Relaxed crystal structures

BiSCl (P-3m1), relaxed in r2SCAN+rVV10:
{"group": "P-3m1", "cell": {"a": 4.02, "c": 12.008}, "sites": [["Bi", "2c", 0, 0, 0.2364], ["S", "2d", "1/3", "2/3", 0.1179], ["Cl", "2d", "1/3", "2/3", 0.6174]]}

BiSCl (P21/m), relaxed in r2SCAN+rVV10:
{"group": "P2_1/m", "cell": {"a": 5.512, "b": 4.107, "c": 7.465, "beta": 109.88}, "sites": [["Bi", "2e", 0.2915, 0.25, 0.1936], ["S", "2e", 0.776, 0.25, 0.065], ["Cl", "2e", 0.2139, 0.75, 0.4322]]}

BiSCl (Pnma), relaxed in r2SCAN+rVV10:
{"group": "Pnma", "cell": {"a": 14.111, "b": 4.117, "c": 5.518}, "sites": [["Bi", "4c", 0.0966, 0.25, 0.1986], ["S", "4c", 0.0318, 0.25, 0.7461], ["Cl", "4c", 0.215, 0.75, 0.0205]]}

BiSCl (R-3m), relaxed in r2SCAN+rVV10:
{"group": "R-3m", "cell": {"a": 4.714, "c": 24.446}, "sites": [["Bi", "6c", 0, 0, 0.2624], ["S", "6c", 0, 0, 0.3732], ["Cl", "6c", 0, 0, 0.1245]]}
